Relaxed structures: F-43m BeSe(110) on P-3m1 La2O3(01-11)

6 cells of BeSe(110) on 4 of La2O3(01-11), with [1-10] along [1-213]; the film is strained by +0.7% and −3.7% in the plane and +1.1% along its normal. The learned potential PET-MAD placed the film on the substrate, for up to three pairs of terminations. DFT then relaxed up to 6 Å on each side of the interface, with the rest of the substrate held and the rest of the film rigid, and the same atoms of each slab alone.

The interface (60 Be, 56 La, 84 O and 60 Se atoms), relaxed in r2SCAN+rVV10:
260
Lattice="-1.9621 6.9629 0 -13.7343 -6.9629 0 0 0 51.84" pbc="T T F"
O -11.774 -0.997 6.76
O -7.85 -0.997 6.76
O -3.926 -0.997 6.76
O -1.964 5.966 6.76
La -13.739 -2.127 7.345
La -9.815 -2.127 7.345
La -5.891 -2.127 7.345
La -3.929 4.836 7.345
O -11.767 -4.132 7.77
O -9.805 2.831 7.77
O -5.881 2.831 7.77
O -1.957 2.831 7.77
La -13.737 -5.916 7.904
La -11.775 1.047 7.904
La -7.85 1.047 7.904
La -3.926 1.047 7.904
O -13.735 -0.058 8.55
O -9.81 -0.058 8.55
O -5.886 -0.058 8.55
O -1.962 -0.058 8.55
O -13.733 -2.618 9.618
O -9.809 -2.618 9.618
O -5.885 -2.618 9.618
O -3.923 4.345 9.618
La -11.773 -3.781 10.241
La -7.849 -3.781 10.241
La -5.887 3.181 10.241
La -1.963 3.181 10.241
O -13.736 -5.657 10.45
O -11.774 1.306 10.45
O -7.85 1.306 10.45
O -3.925 1.306 10.45
La -13.734 -0.529 10.831
La -9.81 -0.529 10.831
La -5.886 -0.529 10.831
La -1.962 -0.529 10.831
O -11.771 -1.65 11.473
O -7.846 -1.65 11.473
O -3.922 -1.65 11.473
O -1.96 5.313 11.473
O -11.772 -4.31 12.568
O -9.81 2.653 12.568
O -5.886 2.653 12.568
O -1.962 2.653 12.568
La -13.734 -5.438 13.235
La -11.772 1.525 13.235
La -7.848 1.525 13.235
La -3.924 1.525 13.235
O -13.734 -0.328 13.496
O -9.81 -0.328 13.496
O -5.886 -0.328 13.496
O -1.962 -0.328 13.496
La -11.772 -2.182 13.758
La -7.848 -2.182 13.758
La -5.886 4.781 13.758
La -1.962 4.781 13.758
O -13.734 -3.31 14.425
O -9.81 -3.31 14.425
O -7.848 3.653 14.425
O -3.924 3.653 14.425
O -13.734 -5.969 15.534
O -11.772 0.994 15.534
O -7.848 0.994 15.534
O -3.924 0.994 15.534
La -13.734 -0.133 16.201
La -9.81 -0.133 16.201
La -5.886 -0.133 16.201
La -1.962 -0.133 16.201
O -11.772 -1.987 16.462
O -7.848 -1.987 16.462
O -3.924 -1.987 16.462
O -1.962 4.976 16.462
La -13.734 -3.841 16.724
La -9.81 -3.841 16.724
La -7.848 3.122 16.724
La -3.924 3.122 16.724
O -11.772 -4.968 17.391
O -9.81 1.995 17.391
O -5.886 1.995 17.391
O -1.962 1.995 17.391
O -13.734 -0.664 18.5
O -9.81 -0.664 18.5
O -5.886 -0.664 18.5
O -1.962 -0.664 18.5
La -11.772 -1.792 19.167
La -7.848 -1.792 19.167
La -3.924 -1.792 19.167
La -1.962 5.171 19.167
O -13.734 -3.646 19.429
O -9.81 -3.646 19.429
O -7.848 3.317 19.429
O -3.924 3.317 19.429
La -11.772 -5.5 19.69
La -9.81 1.463 19.69
La -5.886 1.463 19.69
La -1.962 1.463 19.69
O -13.734 -6.627 20.357
O -11.772 0.336 20.357
O -7.848 0.336 20.357
O -3.924 0.336 20.357
O -11.737 -2.398 21.439
O -1.945 4.6 21.449
O -7.859 -2.371 21.467
O -5.934 4.611 21.476
La -13.7 -3.508 22.089
La -3.939 3.514 22.104
La -9.808 -3.511 22.214
La -7.893 3.499 22.213
O -11.673 -5.395 22.475
O -1.967 1.672 22.458
O -9.852 1.67 22.591
O -5.991 1.668 22.552
La -15.614 -0.254 22.656
La -11.741 -0.242 22.674
La -7.897 -0.196 22.699
La -3.974 -0.211 22.678
O -13.679 -1.449 23.315
O -9.795 -1.437 23.326
O -3.918 5.644 23.279
O -5.939 -1.347 23.382
O -13.593 -4.097 24.325
O -3.961 2.931 24.341
O -7.962 3.058 24.59
O -9.877 -3.866 24.676
La -1.949 1.81 24.923
O -15.542 -0.036 25.14
O -11.628 0.032 25.15
O -4.018 0.114 25.133
La -5.891 1.956 25.133
La -11.791 -5.256 25.185
O -8.2 0.1 25.196
La -9.885 1.952 25.295
La -3.808 5.119 25.521
La -13.749 -2.007 25.573
La -9.751 -1.65 25.64
La -5.707 -1.764 25.663
O -1.917 3.876 25.784
O -5.756 4.093 26.026
O -7.884 -2.76 26.75
O -12.437 -3.605 26.751
Be -11.964 -3.525 28.159
Be -7.395 -2.575 28.174
Se -10.234 -4.987 28.328
Se -1.662 0.866 28.333
Se -6.492 -0.369 28.411
Se -7.495 3.06 28.403
Se -11.285 -1.412 28.472
Se -2.612 4.399 28.557
Be -7.946 1.087 28.944
Be -12.736 0.052 28.958
Be -3.091 2.357 28.977
Be -4.08 5.862 29.063
Se -13.34 -3.799 30.201
Se -8.473 -2.682 30.259
Se -14.371 -0.311 30.325
Be -5.386 -0.114 30.298
Be -0.391 1.149 30.258
Be -11.187 2.249 30.298
Be -6.377 3.362 30.28
Se -3.681 -1.528 30.402
Be -10.183 -1.292 30.366
Se -9.476 0.785 30.415
Se -4.629 1.957 30.385
Be -1.323 4.56 30.36
Be -12.208 -3.582 32.124
Be -7.304 -2.425 32.134
Se -1.618 0.817 32.132
Se -10.458 -4.983 32.157
Se -11.453 -1.523 32.182
Se -6.551 -0.362 32.182
Be -13.153 -0.073 32.2
Be -8.252 1.072 32.218
Be -3.353 2.234 32.201
Se -7.528 3.13 32.18
Se -2.599 4.296 32.181
Be -4.337 5.714 32.204
Se -13.411 -3.835 34.013
Se -8.506 -2.674 34.013
Se -3.601 -1.514 34.013
Be -10.227 -1.251 34.013
Se -14.392 -0.354 34.013
Be -5.322 -0.09 34.013
Se -9.487 0.807 34.013
Be -0.417 1.07 34.013
Se -4.582 1.967 34.013
Be -11.208 2.231 34.013
Be -6.303 3.391 34.013
Be -1.398 4.552 34.013
Se -10.468 -4.995 35.856
Be -12.189 -3.571 35.856
Be -7.284 -2.411 35.856
Se -11.449 -1.514 35.856
Se -6.544 -0.354 35.856
Be -13.17 -0.09 35.856
Se -1.639 0.807 35.856
Be -8.265 1.07 35.856
Be -3.36 2.231 35.856
Se -7.525 3.128 35.856
Se -2.62 4.288 35.856
Be -4.341 5.712 35.856
Se -13.411 -3.835 37.698
Se -8.506 -2.674 37.698
Se -3.601 -1.514 37.698
Be -10.227 -1.251 37.699
Se -14.392 -0.354 37.698
Be -5.322 -0.09 37.699
Se -9.487 0.807 37.698
Be -0.417 1.07 37.699
Se -4.582 1.967 37.698
Be -11.208 2.231 37.699
Be -6.303 3.391 37.699
Be -1.398 4.552 37.699
Se -10.468 -4.995 39.541
Be -12.189 -3.571 39.541
Be -7.284 -2.411 39.541
Se -11.449 -1.514 39.541
Se -6.544 -0.354 39.541
Be -13.17 -0.09 39.541
Se -1.639 0.807 39.541
Be -8.265 1.07 39.541
Be -3.36 2.231 39.541
Se -7.525 3.128 39.541
Se -2.62 4.288 39.541
Be -4.341 5.712 39.541
Se -13.401 -3.834 41.385
Se -8.496 -2.674 41.385
Se -3.591 -1.513 41.385
Be -10.22 -1.251 41.356
Se -14.382 -0.353 41.385
Be -5.314 -0.091 41.356
Se -9.477 0.808 41.385
Be -0.409 1.07 41.356
Se -4.572 1.968 41.385
Be -11.2 2.23 41.356
Be -6.295 3.391 41.356
Be -1.39 4.551 41.356
Se -10.468 -4.992 43.198
Se -11.449 -1.511 43.198
Se -6.544 -0.35 43.198
Se -1.639 0.81 43.198
Se -7.525 3.131 43.198
Se -2.619 4.292 43.198
Be -12.2 -3.569 43.274
Be -7.295 -2.409 43.274
Be -13.181 -0.088 43.274
Be -8.276 1.073 43.274
Be -3.371 2.233 43.274
Be -4.352 5.715 43.274
Be -13.79 -5.8 44.628
Be -14.771 -2.319 44.628
Be -9.866 -1.158 44.628
Be -4.961 0.002 44.628
Be -10.847 2.323 44.628
Be -5.942 3.484 44.628
Se -13.32 -3.8 45.184
Se -8.415 -2.64 45.184
Se -3.51 -1.479 45.184
Se -14.301 -0.319 45.184
Se -9.396 0.842 45.184
Se -4.491 2.002 45.184

The strained slab of F-43m BeSe(110) alone (60 Be and 60 Se atoms), relaxed in r2SCAN+rVV10:
120
Lattice="-1.9621 6.9629 0 -13.7343 -6.9629 0 0 0 30.24" pbc="T T F"
Se -10.405 -4.932 6.699
Se -11.386 -1.451 6.699
Se -6.481 -0.291 6.699
Se -1.576 0.87 6.699
Se -7.462 3.191 6.699
Se -2.557 4.351 6.699
Be -11.869 -3.455 7.254
Be -6.964 -2.295 7.254
Be -12.85 0.026 7.254
Be -7.945 1.186 7.254
Be -3.04 2.347 7.254
Be -4.021 5.828 7.254
Be -9.28 -4.699 8.611
Be -10.261 -1.217 8.611
Be -5.356 -0.057 8.611
Be -0.451 1.104 8.611
Be -6.337 3.424 8.611
Be -1.432 4.585 8.611
Se -13.435 -3.8 8.694
Se -8.529 -2.639 8.694
Se -3.624 -1.479 8.694
Se -14.416 -0.318 8.694
Se -9.51 0.842 8.694
Se -4.605 2.002 8.694
Se -10.478 -4.96 10.507
Be -12.207 -3.539 10.539
Be -7.302 -2.379 10.538
Se -11.459 -1.479 10.506
Se -6.554 -0.319 10.506
Be -13.188 -0.058 10.538
Se -1.649 0.842 10.507
Be -8.283 1.102 10.539
Be -3.378 2.263 10.539
Se -7.535 3.163 10.507
Se -2.63 4.323 10.507
Be -4.359 5.744 10.538
Be -9.269 -4.699 12.357
Se -13.434 -3.802 12.357
Se -8.529 -2.642 12.357
Se -3.624 -1.481 12.357
Be -10.25 -1.218 12.357
Se -14.415 -0.321 12.357
Be -5.345 -0.057 12.357
Se -9.51 0.84 12.357
Be -0.44 1.103 12.357
Se -4.605 2 12.357
Be -6.326 3.424 12.357
Be -1.421 4.585 12.357
Se -10.491 -4.963 14.2
Be -12.212 -3.539 14.2
Be -7.307 -2.378 14.2
Se -11.472 -1.481 14.2
Be -2.402 -1.218 14.2
Se -6.567 -0.321 14.2
Be -13.193 -0.057 14.2
Se -1.662 0.84 14.2
Be -8.288 1.103 14.2
Be -3.383 2.264 14.2
Se -7.548 3.161 14.2
Se -2.643 4.321 14.2
Be -9.269 -4.699 16.043
Se -13.434 -3.802 16.042
Se -8.529 -2.642 16.042
Se -3.624 -1.481 16.042
Be -10.25 -1.218 16.043
Se -14.415 -0.321 16.042
Be -5.345 -0.057 16.043
Se -9.51 0.84 16.042
Be -0.44 1.103 16.043
Se -4.605 2 16.042
Be -6.326 3.424 16.043
Be -1.421 4.585 16.043
Se -10.491 -4.963 17.885
Be -12.212 -3.539 17.885
Be -7.307 -2.378 17.885
Se -11.472 -1.481 17.885
Be -2.402 -1.218 17.885
Se -6.567 -0.321 17.885
Be -13.193 -0.057 17.885
Se -1.662 0.84 17.885
Be -8.288 1.103 17.885
Be -3.383 2.264 17.885
Se -7.548 3.161 17.885
Se -2.643 4.321 17.885
Se -13.424 -3.801 19.728
Se -8.519 -2.641 19.728
Se -3.614 -1.48 19.728
Be -10.243 -1.218 19.7
Se -14.405 -0.32 19.728
Be -5.337 -0.058 19.7
Se -9.5 0.841 19.728
Be -0.432 1.103 19.7
Se -4.595 2.001 19.728
Be -11.223 2.263 19.7
Be -6.318 3.424 19.7
Be -1.413 4.584 19.7
Se -10.491 -4.96 21.542
Se -11.472 -1.478 21.542
Se -6.567 -0.318 21.542
Se -1.662 0.843 21.542
Se -7.548 3.164 21.542
Se -2.643 4.324 21.542
Be -12.223 -3.537 21.618
Be -7.318 -2.376 21.618
Be -2.413 -1.216 21.618
Be -13.204 -0.055 21.618
Be -8.299 1.105 21.618
Be -3.394 2.266 21.618
Be -13.813 -5.767 22.971
Be -14.794 -2.286 22.971
Be -9.889 -1.125 22.971
Be -4.984 0.035 22.971
Be -10.87 2.356 22.971
Be -5.965 3.517 22.971
Se -13.343 -3.767 23.528
Se -8.438 -2.607 23.528
Se -3.533 -1.446 23.528
Se -14.324 -0.286 23.528
Se -9.419 0.875 23.528
Se -4.514 2.035 23.528
